Relaxed point defects in LaBaAl6 (P4/nmm)

Each is one defect in a periodic cell, named by the atoms that it adds and removes. Nearby atoms may have rearranged, and its site needn't be the most stable one. Unless it was free, the lattice is the bulk crystal's, which may come from another functional.

One interstitial H atom (Al24Ba4HLa4, net moment 0.6 μB), relaxed in r2SCAN with the lattice free:
33
Lattice="0 4.4792 0 4.4792 0 0 0 0 -38.0231" pbc="T T T"
La 1.115 1.127 -36.79
Al 3.355 3.367 -35.821
Al 3.355 1.127 -34.232
Al 1.115 3.367 -34.229
Al 1.115 1.127 -32.741
Ba 3.355 3.367 -31.371
Al 1.115 1.127 -30.002
Al 3.355 1.127 -28.505
Al 1.115 3.367 -28.507
Al 3.355 3.367 -27.01
Ba 1.115 1.127 -25.658
Al 3.355 3.367 -24.252
Al 3.355 1.127 -22.771
Al 1.115 3.367 -22.769
Al 1.115 1.127 -21.126
La 3.355 3.367 -20.332
La 1.115 1.127 -17.691
Al 3.355 3.367 -16.896
Al 3.355 1.127 -15.252
Al 1.115 3.367 -15.253
Al 1.115 1.127 -13.771
Ba 3.355 3.367 -12.364
Al 1.115 1.127 -11.012
Al 3.355 1.127 -9.517
Al 1.115 3.367 -9.516
Al 3.355 3.367 -8.02
Ba 1.115 1.127 -6.651
Al 3.355 3.367 -5.281
Al 3.355 1.127 -3.79
Al 1.115 3.367 -3.793
Al 1.115 1.127 -2.201
La 3.355 3.367 -1.232
H 3.355 1.127 0
